Relaxed point defects in BiSb3Te6 (Cm)

Each is one defect in a periodic cell, named by the atoms that it adds and removes. Nearby atoms may have rearranged, and its site needn't be the most stable one. Unless it was free, the lattice is the bulk crystal's, which may come from another functional.

One Te vacancy (Bi5Sb15Te29, charge +2), loosely relaxed in r2SCAN+rVV10:
49
Lattice="-0.8892 -8.6245 7.419 -10.4488 6.4684 -0.0035 -9.5596 -6.4684 -7.4225" pbc="T T T"
Te -13.43 -4.303 -6.625
Sb -18.047 -2.165 -6.044
Sb -11.971 -6.492 -5.258
Sb -11.812 -2.333 -5.112
Te -16.522 -4.328 -4.593
Te -16.544 0.008 -4.616
Te -10.131 -4.246 -3.776
Te -10.136 -8.607 -3.712
Te -13.862 -6.46 -2.907
Te -13.844 -2.185 -2.876
Te -13.859 2.181 -2.895
Bi -18.603 -4.366 -2.258
Bi -8.153 -2.134 -2.223
Bi -7.98 -6.522 -2.141
Sb -12.199 -8.642 -1.665
Sb -12.264 0 -1.486
Sb -12.283 -4.311 -1.409
Sb -12.339 4.344 -1.44
Te -16.924 -2.217 -0.757
Te -6.508 -0.012 -0.773
Te -16.953 -6.478 -0.739
Te -6.468 -4.313 -0.749
Te -10.435 -10.782 -0.011
Te -10.399 -6.433 0.038
Te -10.469 -2.157 0.028
Te -0.035 -0.018 0.011
Te -10.484 2.175 0.02
Te -3.917 -2.161 0.802
Te -14.353 0.013 0.756
Te -14.278 -4.297 0.869
Sb -8.58 -12.909 1.445
Sb -8.54 -4.339 1.422
Sb -8.54 -8.631 1.472
Sb -8.552 -0.003 1.456
Sb -2.353 -4.344 2.165
Sb -12.828 -2.086 2.222
Sb -12.629 -6.276 2.377
Te -6.952 -6.484 2.846
Te -6.977 -10.796 2.853
Te -6.972 -2.146 2.86
Te -10.864 -8.627 3.702
Te -10.992 -4.32 3.688
Te -10.92 0.008 3.668
Te -4.345 -8.571 4.544
Te -4.296 -4.283 4.512
Bi -9.018 -6.522 5.163
Bi -8.986 -2.098 5.197
Sb -2.697 -6.457 5.939
Te -7.37 -4.279 6.643

One Te vacancy (Bi5Sb15Te29, charge -2), loosely relaxed in r2SCAN+rVV10:
49
Lattice="-0.8892 -8.6245 7.419 -10.4488 6.4684 -0.0035 -9.5596 -6.4684 -7.4225" pbc="T T T"
Te -19.969 -0.015 -7.383
Te -13.371 -4.356 -6.663
Sb -18.059 -2.26 -6.045
Sb -11.959 -2.184 -5.263
Sb -11.757 -6.405 -5.159
Te -16.499 -4.446 -4.691
Te -16.532 -0.007 -4.567
Te -9.996 -8.62 -3.714
Te -10.067 -4.225 -3.69
Te -13.877 -6.481 -2.901
Te -13.941 -2.169 -2.902
Te -13.927 2.208 -2.851
Bi -8.174 -6.394 -2.255
Bi -18.58 -4.363 -2.295
Bi -8.068 -1.608 -2.025
Sb -12.286 -8.629 -1.495
Sb -12.31 -4.312 -1.527
Sb -12.272 4.333 -1.459
Sb -12.359 -0.011 -1.435
Te -6.549 -8.608 -0.791
Te -6.577 -4.168 -0.793
Te -16.96 -6.495 -0.741
Te -10.444 -10.774 0.019
Te -10.497 -6.446 0.007
Te -10.587 -2.162 0.034
Te -10.437 2.107 -0.012
Te -14.381 -8.607 0.786
Te -3.897 -6.425 0.826
Te -14.368 -4.275 0.843
Te -3.803 -2.122 0.848
Sb -8.397 -0.116 1.313
Sb -8.583 -8.631 1.402
Sb -8.572 -4.314 1.413
Sb -8.532 -12.92 1.514
Sb -12.876 -6.42 2.235
Sb -2.287 -4.302 2.187
Sb -12.748 -2.248 2.275
Te -6.997 -6.485 2.793
Te -6.958 -2.209 2.831
Te -7.061 -10.72 2.929
Te -10.976 -8.586 3.671
Te -10.95 -4.34 3.684
Te -10.796 -0.028 3.655
Te -4.259 -4.339 4.54
Te -4.33 -8.576 4.66
Bi -8.9 -6.892 5.141
Bi -8.975 -2.253 5.189
Sb -2.538 -6.479 5.864
Te -7.369 -4.461 6.616

One Te vacancy (Bi5Sb15Te29, charge -1, atomic moments summing to 0.5 μB), relaxed in r2SCAN+rVV10:
49
Lattice="-0.8892 -8.6245 7.419 -10.4488 6.4684 -0.0035 -9.5596 -6.4684 -7.4225" pbc="T T T"
Te -19.97 -0.013 -7.393
Te -13.395 -4.364 -6.647
Sb -18.057 -2.219 -6.007
Sb -11.783 -6.419 -5.154
Sb -11.964 -2.186 -5.245
Te -16.506 -4.389 -4.613
Te -16.526 -0.008 -4.582
Te -9.995 -8.624 -3.721
Te -10.028 -4.233 -3.715
Te -13.872 -6.482 -2.899
Te -13.923 -2.153 -2.894
Te -13.91 2.195 -2.882
Bi -8.166 -6.412 -2.251
Bi -18.581 -4.337 -2.25
Bi -8.153 -1.804 -2.181
Sb -12.271 -8.617 -1.487
Sb -12.298 -4.306 -1.504
Sb -12.248 4.319 -1.481
Sb -12.347 0.004 -1.449
Te -6.529 -8.598 -0.768
Te -16.955 -6.502 -0.757
Te -6.581 -4.184 -0.8
Te -10.451 -10.773 0.023
Te -10.486 -6.447 0.003
Te -10.514 -2.16 -0.007
Te -10.444 2.116 0.005
Te -14.363 -8.622 0.773
Te -3.897 -6.421 0.823
Te -14.349 -4.279 0.815
Te -3.805 -2.117 0.806
Sb -8.547 -8.603 1.433
Sb -8.563 -4.309 1.433
Sb -8.468 -0.026 1.397
Sb -8.537 -12.938 1.471
Sb -12.848 -6.436 2.216
Sb -2.322 -4.291 2.206
Sb -12.758 -2.221 2.257
Te -6.961 -2.192 2.824
Te -7.032 -10.731 2.898
Te -6.999 -6.494 2.855
Te -10.991 -8.587 3.644
Te -10.926 -4.354 3.679
Te -10.812 -0.006 3.68
Te -4.27 -4.33 4.541
Te -4.264 -8.594 4.58
Bi -8.966 -6.915 5.239
Bi -8.994 -2.254 5.178
Sb -2.567 -6.46 5.905
Te -7.41 -4.464 6.618

One Te vacancy (Bi5Sb15Te29, charge -3, atomic moments summing to 0.6 μB), loosely relaxed in r2SCAN+rVV10:
49
Lattice="-0.8892 -8.6245 7.419 -10.4488 6.4684 -0.0035 -9.5596 -6.4684 -7.4225" pbc="T T T"
Te -13.645 -4.467 -6.744
Sb -18.215 -2.198 -6.005
Sb -11.928 -6.419 -5.196
Sb -11.94 -2.162 -5.178
Te -16.586 -4.339 -4.581
Te -16.601 -0.014 -4.604
Te -10.084 -8.622 -3.767
Te -10.14 -4.302 -3.775
Te -10.144 -0.12 -3.766
Te -13.937 -6.492 -2.906
Te -13.94 -2.162 -2.915
Te -13.928 2.127 -2.906
Bi -18.668 -4.338 -2.268
Bi -8.19 -6.394 -2.227
Sb -12.334 -8.634 -1.501
Sb -12.313 -4.344 -1.471
Sb -12.291 -0.055 -1.495
Sb -12.272 4.27 -1.503
Te -6.627 -4.251 -0.856
Te -6.628 -8.64 -0.803
Te -17.051 -6.514 -0.796
Bi -6.128 -0.124 -0.772
Te -10.454 -2.193 -0.074
Te -10.524 -10.801 0.004
Te -10.553 -6.488 -0.02
Te -0.074 -0.053 -0.024
Te -10.453 2.093 -0.032
Te -14.378 -8.637 0.776
Te -14.311 -4.328 0.764
Te -3.902 -2.234 0.758
Te -14.259 -0.067 0.798
Sb -8.479 -4.37 1.35
Sb -8.38 -0.08 1.348
Sb -8.604 -12.885 1.506
Sb -8.634 -8.767 1.461
Sb -12.589 -2.252 2.104
Sb -2.32 -4.382 2.169
Sb -12.794 -6.561 2.265
Te -6.962 -6.557 2.789
Te -6.949 -2.247 2.829
Te -7.2 -10.814 2.916
Te -10.915 -4.402 3.665
Te -10.959 -0.037 3.652
Te -4.297 -8.68 4.455
Te -4.35 -4.362 4.475
Bi -9.111 -2.216 5.11
Bi -8.861 -6.676 5.191
Sb -2.792 -6.566 5.826
Te -7.461 -4.388 6.595

One Bi vacancy (Bi4Sb15Te30, charge -3), relaxed in r2SCAN+rVV10:
49
Lattice="-0.8892 -8.6245 7.419 -10.4488 6.4684 -0.0035 -9.5596 -6.4684 -7.4225" pbc="T T T"
Te -9.577 -6.457 -7.4
Te -13.43 -4.294 -6.617
Sb -18.103 -2.075 -5.898
Sb -11.889 -6.477 -5.167
Sb -11.839 -2.228 -5.125
Te -16.532 -4.29 -4.568
Te -16.681 -0.027 -4.498
Te -10.044 -8.542 -3.714
Te -10.069 -4.349 -3.711
Te -10.003 -0.029 -3.729
Te -13.883 -6.436 -2.871
Te -13.882 -2.147 -2.878
Te -13.85 2.16 -2.886
Bi -18.573 -4.229 -2.192
Bi -8.083 -2.279 -2.234
Sb -12.235 -4.315 -1.48
Sb -12.27 0.038 -1.479
Sb -12.278 4.283 -1.515
Sb -12.291 -8.633 -1.425
Te -6.57 -8.572 -0.826
Te -17.015 -6.471 -0.782
Te -6.556 -4.448 -0.839
Te -6.521 -0.022 -0.788
Te -10.494 -10.771 0.017
Te -10.435 -6.465 -0.013
Te -10.428 -2.157 0.01
Te -10.474 2.156 -0.011
Te -14.284 -8.595 0.792
Te -14.255 -4.33 0.821
Te -3.864 -2.143 0.818
Te -14.304 0.017 0.786
Sb -8.455 -4.356 1.315
Sb -8.448 -8.64 1.358
Sb -8.529 -13.033 1.509
Sb -8.544 0.003 1.452
Sb -12.619 -6.473 2.145
Sb -12.786 -2.119 2.191
Sb -2.228 -4.179 2.301
Te -6.923 -6.504 2.798
Te -6.972 -2.144 2.845
Te -6.932 -10.844 2.853
Te -10.914 -4.304 3.68
Te -10.924 0.022 3.678
Te -4.32 -8.612 4.514
Te -4.31 -4.29 4.535
Bi -9.054 -6.493 5.119
Bi -9.053 -2.166 5.158
Sb -2.716 -6.442 5.945
Te -7.432 -4.327 6.632

One Sb vacancy (Bi5Sb14Te30, charge -3), relaxed in r2SCAN+rVV10:
49
Lattice="-0.8892 -8.6245 7.419 -10.4488 6.4684 -0.0035 -9.5596 -6.4684 -7.4225" pbc="T T T"
Te -13.386 -4.29 -6.587
Sb -18.08 -2.177 -5.974
Sb -11.866 -6.463 -5.181
Sb -11.858 -2.147 -5.145
Te -16.514 -4.325 -4.573
Te -16.507 -0.011 -4.573
Te -9.984 -8.625 -3.73
Te -9.994 -4.316 -3.74
Te -13.848 -6.49 -2.893
Te -13.89 2.207 -2.909
Te -13.885 -2.126 -2.831
Bi -18.66 -4.421 -2.304
Bi -8.144 -6.508 -2.226
Bi -8.261 -2.152 -2.196
Sb -12.272 4.404 -1.552
Sb -12.245 -8.639 -1.482
Sb -12.322 0.027 -1.397
Sb -12.342 -4.292 -1.348
Te -16.956 -6.499 -0.797
Te -6.558 -4.288 -0.804
Te -16.953 -2.189 -0.764
Te -6.53 -0.019 -0.743
Te -10.425 -10.782 0.037
Te -10.466 -6.477 0.014
Te -10.459 -2.16 0.042
Te -10.409 2.147 0.012
Te -10.439 6.454 0.003
Te -14.293 -8.63 0.806
Te -14.257 -4.252 0.834
Te -3.796 -2.141 0.807
Te -14.239 -0.001 0.816
Sb -8.555 -4.31 1.45
Sb -8.537 0.01 1.411
Sb -8.531 -12.92 1.463
Sb -8.537 -8.672 1.452
Sb -12.85 -6.382 2.192
Sb -2.362 -4.394 2.158
Te -6.966 -10.795 2.836
Te -6.925 -6.496 2.827
Te -6.949 -2.188 2.825
Te -10.871 -4.286 3.643
Te -10.911 -8.609 3.668
Te -10.904 -0.07 3.651
Te -4.188 -8.601 4.511
Te -4.305 -4.335 4.517
Bi -9.071 -6.443 5.101
Bi -9.05 -2.17 5.139
Sb -2.724 -6.552 5.86
Te -7.389 -4.348 6.636

One interstitial Te atom (Bi5Sb15Te31, charge -2), relaxed in r2SCAN+rVV10:
51
Lattice="-0.8892 -8.6245 7.419 -10.4488 6.4684 -0.0035 -9.5596 -6.4684 -7.4225" pbc="T T T"
Te -19.838 -0.071 -7.38
Te -13.312 -4.357 -6.695
Sb -17.688 -2.12 -5.84
Sb -11.774 -6.522 -5.262
Sb -11.833 -2.145 -5.318
Te -16.246 -4.445 -4.562
Te -16.346 0.374 -4.537
Te -10.002 -4.25 -3.836
Te -10.005 -8.606 -3.719
Te -14.189 2.801 -3.35
Te -13.917 -2.308 -3.176
Te -13.777 -6.459 -2.953
Bi -8.094 -6.408 -2.331
Bi -18.477 -4.301 -2.313
Bi -8.185 -2.087 -2.284
Sb -14.415 0.266 -1.8
Sb -12.184 -8.569 -1.524
Sb -12.195 -4.219 -1.537
Sb -12.22 3.827 -1.505
Te -11.762 0.913 -1.241
Te -16.897 -2.126 -0.965
Te -16.877 -6.45 -0.819
Te -6.444 -0.034 -0.809
Te -6.583 -4.273 -0.743
Te -10.356 -10.741 -0.107
Te -10.516 -6.339 -0.094
Te -10.36 -2.103 0.029
Te -9.91 2.433 0.577
Te -14.312 -8.53 0.745
Te -14.26 -4.206 0.692
Te -3.774 -2.258 0.799
Te -4.053 -6.545 1.265
Sb -8.566 -12.858 1.35
Sb -8.683 -8.527 1.393
Sb -8.615 -4.211 1.501
Sb -8.372 -0.008 1.483
Sb -12.799 -6.415 2.098
Sb -2.275 -4.388 2.315
Sb -12.739 -2.15 2.306
Te -7.125 -10.555 2.674
Te -6.817 -2.303 2.883
Te -7.111 -6.47 2.956
Te -10.779 -8.613 3.429
Te -10.838 -4.322 3.717
Te -10.803 -0.073 3.7
Te -4.166 -8.649 4.629
Te -4.162 -4.339 4.598
Bi -9.094 -6.505 5.197
Bi -8.917 -2.208 5.202
Sb -2.559 -6.571 5.934
Te -7.255 -4.381 6.636

One interstitial Te atom (Bi5Sb15Te31, charge -1, atomic moments summing to 0.6 μB), relaxed in r2SCAN+rVV10:
51
Lattice="-0.8892 -8.6245 7.419 -10.4488 6.4684 -0.0035 -9.5596 -6.4684 -7.4225" pbc="T T T"
Te -13.304 -4.337 -6.689
Sb -17.826 -2.18 -5.901
Sb -11.765 -6.496 -5.264
Sb -11.848 -2.117 -5.302
Te -16.322 -4.408 -4.556
Te -16.452 0.258 -4.572
Te -10.006 -4.231 -3.829
Te -9.959 -8.602 -3.745
Te -14.196 2.799 -3.4
Te -13.964 -2.345 -3.206
Te -13.783 -6.431 -2.944
Bi -8.148 -6.394 -2.319
Bi -18.499 -4.289 -2.278
Bi -8.183 -2.064 -2.266
Sb -14.59 0.257 -2.004
Sb -12.216 -8.556 -1.52
Sb -12.212 -4.229 -1.527
Sb -12.25 3.846 -1.509
Te -11.937 0.708 -1.257
Te -16.946 -2.101 -0.89
Te -16.893 -6.44 -0.795
Te -6.574 -4.251 -0.759
Te -6.377 -0.059 -0.775
Te -10.38 -10.707 -0.069
Te -10.528 -6.335 -0.084
Te -10.332 6.381 0.01
Te -10.311 -2.151 0.072
Te -9.948 2.312 0.362
Te -14.297 -8.522 0.739
Te -14.245 -4.193 0.707
Te -3.77 -2.256 0.816
Te -3.898 -6.504 1.2
Sb -8.608 -12.84 1.347
Sb -8.645 -8.458 1.459
Sb -8.569 -4.217 1.505
Sb -8.354 -0.038 1.492
Sb -12.766 -6.395 2.101
Sb -12.669 -2.171 2.32
Sb -2.234 -4.332 2.351
Te -7.148 -10.575 2.676
Te -6.925 -6.488 2.915
Te -6.806 -2.285 2.904
Te -10.81 -8.518 3.575
Te -10.814 -4.356 3.746
Te -10.772 -0.058 3.703
Te -4.124 -8.693 4.631
Te -4.169 -4.332 4.593
Bi -8.891 -6.467 5.23
Bi -8.911 -2.196 5.211
Sb -2.539 -6.552 5.95
Te -7.2 -4.327 6.677

One interstitial Bi atom (Bi6Sb15Te30, charge +5), relaxed in r2SCAN+rVV10:
51
Lattice="-0.8892 -8.6245 7.419 -10.4488 6.4684 -0.0035 -9.5596 -6.4684 -7.4225" pbc="T T T"
Te -9.59 -6.405 -7.352
Te -13.412 -4.303 -6.616
Sb -18.05 -2.344 -5.993
Sb -11.908 -2.2 -5.241
Sb -11.893 -6.406 -5.076
Te -16.493 -4.404 -4.587
Te -16.347 0.177 -4.505
Te -10.041 -8.628 -3.764
Te -10.044 -4.264 -3.783
Te -14.496 1.816 -3.295
Te -14 -2.316 -2.955
Te -13.886 -6.459 -2.867
Bi -11.319 2.275 -2.527
Bi -18.595 -4.32 -2.258
Bi -8.129 -6.43 -2.199
Bi -8.108 -2.16 -2.188
Sb -12.292 -8.635 -1.565
Sb -12.264 -4.362 -1.522
Sb -12.577 -0.413 -1.426
Sb -1.964 -1.62 -1.146
Te -6.493 -4.357 -0.76
Te -16.967 -2.152 -0.833
Te -16.891 -6.379 -0.75
Te -6.353 -0.12 -0.728
Te -10.452 -10.781 0.007
Te -10.503 -6.439 -0.012
Te -10.519 -2.121 -0.004
Te -10.197 2.135 0.268
Te -14.407 -8.688 0.63
Te -14.378 -4.222 0.696
Te -14.33 -0.048 0.826
Te -3.932 -2.105 0.94
Sb -8.524 -8.566 1.391
Sb -8.441 -12.756 1.474
Sb -8.483 -4.344 1.461
Sb -8.388 -0.168 1.525
Sb -13.069 -6.502 1.839
Sb -2.282 -4.27 2.337
Sb -12.771 -2.134 2.264
Te -6.946 -10.677 2.817
Te -6.903 -6.48 2.755
Te -6.833 -2.261 2.933
Te -10.796 -8.687 3.61
Te -10.723 -4.132 3.671
Te -10.886 -0.023 3.684
Te -4.315 -4.317 4.524
Te -4.346 -8.516 4.563
Bi -8.654 -6.545 5.212
Bi -8.919 -2.129 5.27
Sb -2.654 -6.352 5.979
Te -7.261 -4.341 6.687

One interstitial Bi atom (Bi6Sb15Te30, charge +3), loosely relaxed in r2SCAN+rVV10:
51
Lattice="-0.8892 -8.6245 7.419 -10.4488 6.4684 -0.0035 -9.5596 -6.4684 -7.4225" pbc="T T T"
Te -19.958 -0.014 -7.357
Te -13.443 -4.291 -6.598
Sb -18 -2.191 -5.956
Sb -11.896 -6.413 -5.152
Sb -11.967 -2.127 -5.209
Te -16.486 -0.017 -4.607
Te -16.499 -4.362 -4.53
Te -10.026 -8.674 -3.77
Te -10.074 -4.307 -3.797
Te -13.67 2.047 -2.967
Te -13.89 -6.442 -2.893
Te -13.895 -2.125 -2.885
Bi -8.239 -6.562 -2.398
Bi -8.486 -2.132 -2.332
Bi -18.608 -4.336 -2.227
Bi -4.963 -2.168 -1.899
Sb -12.245 -8.603 -1.504
Sb -12.354 -4.279 -1.537
Sb -12.199 -0.058 -1.416
Sb -11.915 4.271 -1.385
Te -6.559 -8.597 -0.806
Te -16.938 -6.488 -0.779
Te -6.6 -4.483 -0.783
Te -6.687 0.058 -0.706
Te -10.425 -6.422 -0.058
Te -10.464 -10.725 0.042
Te -10.423 2.109 0.05
Te -10.472 -2.184 0.053
Te -14.322 -8.576 0.753
Te -14.352 -4.291 0.759
Te -14.301 -0.024 0.8
Te -3.759 -2.201 0.927
Sb -8.531 -13.009 1.403
Sb -8.593 -8.456 1.378
Sb -8.49 -4.274 1.491
Sb -8.576 -0.043 1.603
Sb -12.741 -6.431 2.063
Sb -12.832 -2.183 2.205
Sb -2.279 -4.467 2.305
Te -7.076 -10.743 2.724
Te -6.962 -6.444 2.842
Te -6.922 -2.17 2.882
Te -10.938 -8.569 3.645
Te -10.89 -4.28 3.663
Te -10.922 -0.04 3.762
Te -4.217 -8.429 4.536
Te -4.255 -4.325 4.579
Bi -9.086 -6.427 5.122
Bi -8.96 -2.204 5.227
Sb -2.604 -6.348 6.091
Te -7.35 -4.361 6.649

One interstitial Bi atom (Bi6Sb15Te30, charge +4, atomic moments summing to 0.6 μB), relaxed in r2SCAN+rVV10:
51
Lattice="-0.8892 -8.6245 7.419 -10.4488 6.4684 -0.0035 -9.5596 -6.4684 -7.4225" pbc="T T T"
Te -9.563 -6.401 -7.353
Te -13.414 -4.306 -6.616
Sb -18.02 -2.229 -5.91
Sb -11.899 -2.193 -5.24
Sb -11.897 -6.407 -5.079
Te -16.477 -4.375 -4.561
Te -16.404 0.084 -4.549
Te -10.028 -8.633 -3.761
Te -10.042 -4.271 -3.782
Te -14.406 1.938 -3.281
Te -13.995 -2.297 -2.956
Te -13.885 -6.471 -2.875
Bi -11.375 2.286 -2.513
Bi -8.132 -6.447 -2.221
Bi -18.581 -4.32 -2.239
Bi -8.102 -2.163 -2.202
Sb -12.271 -8.642 -1.55
Sb -12.254 -4.374 -1.503
Sb -12.563 -0.41 -1.422
Sb -1.951 -1.615 -1.142
Te -16.887 -6.401 -0.758
Te -6.466 -4.368 -0.796
Te -16.974 -2.153 -0.828
Te -6.38 -0.097 -0.721
Te -10.458 -10.782 0.003
Te -10.494 -6.452 -0.016
Te -10.519 -2.143 -0.009
Te -10.196 2.166 0.25
Te -14.435 -8.715 0.607
Te -14.384 -4.227 0.702
Te -14.331 -0.054 0.831
Te -3.925 -2.111 0.928
Sb -8.544 -8.579 1.416
Sb -8.466 -4.352 1.444
Sb -8.413 -12.823 1.487
Sb -8.423 -0.102 1.516
Sb -13.132 -6.524 1.864
Sb -2.257 -4.294 2.304
Sb -12.75 -2.138 2.272
Te -6.93 -10.699 2.825
Te -6.924 -6.49 2.775
Te -6.849 -2.247 2.895
Te -10.805 -8.708 3.614
Te -10.713 -4.138 3.646
Te -10.897 -0.021 3.682
Te -4.298 -4.323 4.504
Te -4.342 -8.517 4.562
Bi -8.917 -2.147 5.247
Bi -8.716 -6.518 5.25
Sb -2.665 -6.345 5.973
Te -7.273 -4.33 6.697

One interstitial Bi atom (Bi6Sb15Te30, charge +2, atomic moments summing to 0.6 μB), loosely relaxed in r2SCAN+rVV10:
51
Lattice="-0.8892 -8.6245 7.419 -10.4488 6.4684 -0.0035 -9.5596 -6.4684 -7.4225" pbc="T T T"
Te -9.545 -6.499 -7.363
Te -13.438 -4.306 -6.583
Sb -18 -2.188 -5.953
Sb -11.962 -2.132 -5.206
Sb -11.889 -6.43 -5.116
Te -16.499 -0.008 -4.616
Te -16.508 -4.349 -4.528
Te -9.998 -8.667 -3.753
Te -10.047 -4.294 -3.788
Te -13.727 1.988 -3.018
Te -13.897 -6.427 -2.883
Te -13.912 -2.112 -2.899
Bi -8.22 -6.547 -2.379
Bi -8.449 -2.142 -2.35
Bi -18.602 -4.342 -2.224
Bi -4.908 -2.163 -1.911
Sb -12.249 -8.599 -1.499
Sb -12.338 -4.278 -1.519
Sb -12.217 -0.049 -1.44
Sb -11.947 4.29 -1.339
Te -6.536 -8.598 -0.815
Te -16.923 -6.503 -0.789
Te -6.586 -4.457 -0.771
Te -6.647 0.062 -0.686
Te -10.465 -6.405 -0.082
Te -10.485 -10.731 0.028
Te -10.455 -2.171 0.054
Te -10.433 2.108 0.052
Te -14.312 -8.589 0.747
Te -14.355 -4.278 0.763
Te -14.293 -0.004 0.797
Te -3.709 -2.195 0.963
Sb -8.592 -8.475 1.345
Sb -8.532 -12.993 1.372
Sb -8.498 -4.279 1.496
Sb -8.57 -0.045 1.592
Sb -12.75 -6.434 2.076
Sb -12.826 -2.171 2.2
Sb -2.272 -4.447 2.339
Te -7.13 -10.754 2.72
Te -6.972 -6.459 2.839
Te -6.922 -2.186 2.889
Te -10.925 -8.569 3.634
Te -10.907 -4.293 3.676
Te -10.886 -0.058 3.781
Te -4.27 -8.383 4.482
Te -4.27 -4.327 4.581
Bi -9.069 -6.442 5.136
Bi -8.977 -2.21 5.22
Sb -2.629 -6.368 6.08
Te -7.337 -4.369 6.654

One interstitial Sb atom (Bi5Sb16Te30, charge +5), relaxed in r2SCAN+rVV10:
51
Lattice="-0.8892 -8.6245 7.419 -10.4488 6.4684 -0.0035 -9.5596 -6.4684 -7.4225" pbc="T T T"
Te -9.567 -6.396 -7.348
Te -13.404 -4.308 -6.619
Sb -18.063 -2.352 -6.003
Sb -11.923 -2.207 -5.244
Sb -11.886 -6.411 -5.077
Te -16.498 -4.399 -4.585
Te -16.363 0.166 -4.484
Te -10.026 -8.637 -3.77
Te -10.042 -4.258 -3.77
Te -14.428 1.741 -3.279
Te -14.011 -2.341 -2.959
Te -13.882 -6.46 -2.868
Sb -11.276 2.35 -2.485
Bi -18.6 -4.328 -2.258
Bi -8.155 -6.44 -2.198
Bi -8.139 -2.146 -2.198
Sb -12.29 -8.635 -1.562
Sb -12.264 -4.355 -1.499
Sb -12.602 -0.352 -1.515
Sb -1.938 -1.62 -1.153
Te -6.525 -4.334 -0.774
Te -16.975 -2.155 -0.822
Te -16.894 -6.389 -0.75
Te -6.343 -0.123 -0.737
Te -10.45 -10.776 0.02
Te -10.506 -6.45 0.008
Te -10.513 -2.105 -0.009
Te -10.214 2.115 0.212
Te -14.404 -8.695 0.629
Te -14.381 -4.245 0.719
Te -14.326 -0.029 0.803
Te -3.917 -2.112 0.933
Sb -8.513 -8.561 1.407
Sb -8.505 -4.341 1.439
Sb -8.442 -12.764 1.491
Sb -8.371 -0.174 1.512
Sb -13.063 -6.529 1.896
Sb -12.784 -2.128 2.233
Sb -2.287 -4.284 2.315
Te -6.948 -10.688 2.832
Te -6.9 -6.474 2.758
Te -6.847 -2.257 2.922
Te -10.853 -8.607 3.648
Te -10.762 -4.155 3.698
Te -10.873 -0.029 3.677
Te -4.299 -4.322 4.516
Te -4.338 -8.523 4.552
Bi -8.635 -6.544 5.217
Bi -8.909 -2.124 5.275
Sb -2.632 -6.352 5.975
Te -7.257 -4.335 6.69

One interstitial Sb atom (Bi5Sb16Te30, charge +3), relaxed in r2SCAN+rVV10:
51
Lattice="-0.8892 -8.6245 7.419 -10.4488 6.4684 -0.0035 -9.5596 -6.4684 -7.4225" pbc="T T T"
Te -19.943 -0.003 -7.363
Te -13.442 -4.292 -6.602
Sb -17.995 -2.188 -5.96
Sb -11.893 -6.409 -5.156
Sb -11.972 -2.129 -5.206
Te -16.487 -0.018 -4.602
Te -16.493 -4.365 -4.536
Te -10.026 -8.672 -3.768
Te -10.088 -4.316 -3.793
Te -13.888 -6.445 -2.898
Te -13.896 -2.123 -2.883
Te -13.675 2.093 -2.943
Bi -8.243 -6.566 -2.395
Bi -8.48 -2.137 -2.331
Bi -18.608 -4.337 -2.229
Sb -4.972 -2.166 -1.899
Sb -12.245 -8.602 -1.503
Sb -12.36 -4.277 -1.531
Sb -12.198 -0.051 -1.413
Sb -11.924 4.281 -1.385
Te -6.56 -8.598 -0.802
Te -16.939 -6.487 -0.777
Te -6.587 -4.456 -0.817
Te -6.682 0.026 -0.722
Te -10.423 -6.431 -0.052
Te -10.466 -10.73 0.04
Te -10.418 2.111 0.049
Te -10.486 -2.182 0.056
Te -14.329 -8.574 0.762
Te -14.364 -4.291 0.771
Te -14.306 -0.023 0.804
Te -3.749 -2.194 0.863
Sb -8.533 -13.015 1.404
Sb -8.586 -8.461 1.387
Sb -8.472 -4.265 1.481
Sb -8.572 -0.04 1.596
Sb -12.748 -6.431 2.072
Sb -12.845 -2.191 2.215
Sb -2.283 -4.462 2.292
Te -7.077 -10.752 2.78
Te -6.962 -6.445 2.841
Te -6.908 -2.168 2.871
Te -10.943 -8.572 3.649
Te -10.876 -4.284 3.654
Te -10.925 -0.029 3.758
Te -4.219 -8.477 4.582
Te -4.255 -4.325 4.569
Bi -9.087 -6.433 5.124
Bi -8.955 -2.206 5.217
Sb -2.602 -6.341 6.09
Te -7.347 -4.362 6.642

One interstitial Sb atom (Bi5Sb16Te30, charge +4, atomic moments summing to 0.6 μB), relaxed in r2SCAN+rVV10:
51
Lattice="-0.8892 -8.6245 7.419 -10.4488 6.4684 -0.0035 -9.5596 -6.4684 -7.4225" pbc="T T T"
Te -9.553 -6.401 -7.343
Te -13.411 -4.317 -6.623
Sb -18.011 -2.234 -5.899
Sb -11.92 -2.204 -5.245
Sb -11.893 -6.414 -5.079
Te -16.477 -4.381 -4.555
Te -16.393 0.095 -4.532
Te -10.023 -8.642 -3.761
Te -10.042 -4.27 -3.775
Te -14.344 1.871 -3.248
Te -14.007 -2.319 -2.957
Te -13.877 -6.471 -2.87
Sb -11.328 2.344 -2.487
Bi -8.144 -6.452 -2.226
Bi -18.59 -4.329 -2.238
Bi -8.135 -2.145 -2.212
Sb -12.273 -8.649 -1.551
Sb -12.248 -4.362 -1.487
Sb -12.601 -0.332 -1.514
Sb -1.926 -1.632 -1.149
Te -6.531 -8.624 -0.809
Te -16.886 -6.413 -0.753
Te -6.507 -4.343 -0.798
Te -6.379 -0.099 -0.729
Te -10.46 -10.787 0.016
Te -10.492 -6.462 -0.004
Te -10.515 -2.116 -0.02
Te -10.192 2.183 0.203
Te -14.43 -8.721 0.611
Te -14.381 -4.248 0.722
Te -14.332 -0.036 0.807
Te -3.912 -2.119 0.92
Sb -8.534 -8.575 1.429
Sb -8.501 -4.342 1.419
Sb -8.414 -12.824 1.501
Sb -8.422 -0.107 1.505
Sb -13.109 -6.55 1.914
Sb -12.773 -2.136 2.238
Sb -2.258 -4.3 2.286
Te -6.928 -10.714 2.839
Te -6.921 -6.479 2.77
Te -6.868 -2.242 2.889
Te -10.863 -8.646 3.633
Te -10.75 -4.163 3.675
Te -10.885 -0.029 3.676
Te -4.283 -4.329 4.496
Te -4.337 -8.533 4.556
Bi -8.698 -6.514 5.251
Bi -8.91 -2.143 5.259
Sb -2.646 -6.359 5.967
Te -7.262 -4.329 6.701
